Relaxed crystal structures

AlGeTaO6 (Pbcn), relaxed in r2SCAN:
{"group": "Pbcn", "cell": {"a": 4.443, "b": 17.039, "c": 4.669}, "sites": [["Al", "4c", 0, 0.0431, 0.25], ["Ge", "4c", 0, 0.2094, 0.25], ["Ta", "4c", 0, 0.3872, 0.25], ["O", "8d", 0.2179, 0.1256, 0.0827], ["O", "8d", 0.235, 0.0378, 0.5776], ["O", "8d", 0.213, 0.2914, 0.0709]]}

AlHfTaO6 (Pbcn), relaxed in r2SCAN:
{"group": "Pbcn", "cell": {"a": 4.57, "b": 17.666, "c": 4.819}, "sites": [["Al", "4c", 0, 0.0395, 0.25], ["Hf", "4c", 0, 0.2066, 0.25], ["Ta", "4c", 0, 0.3931, 0.25], ["O", "8d", 0.2304, 0.1164, 0.0754], ["O", "8d", 0.2309, 0.0373, 0.5766], ["O", "8d", 0.2097, 0.2993, 0.0776]]}
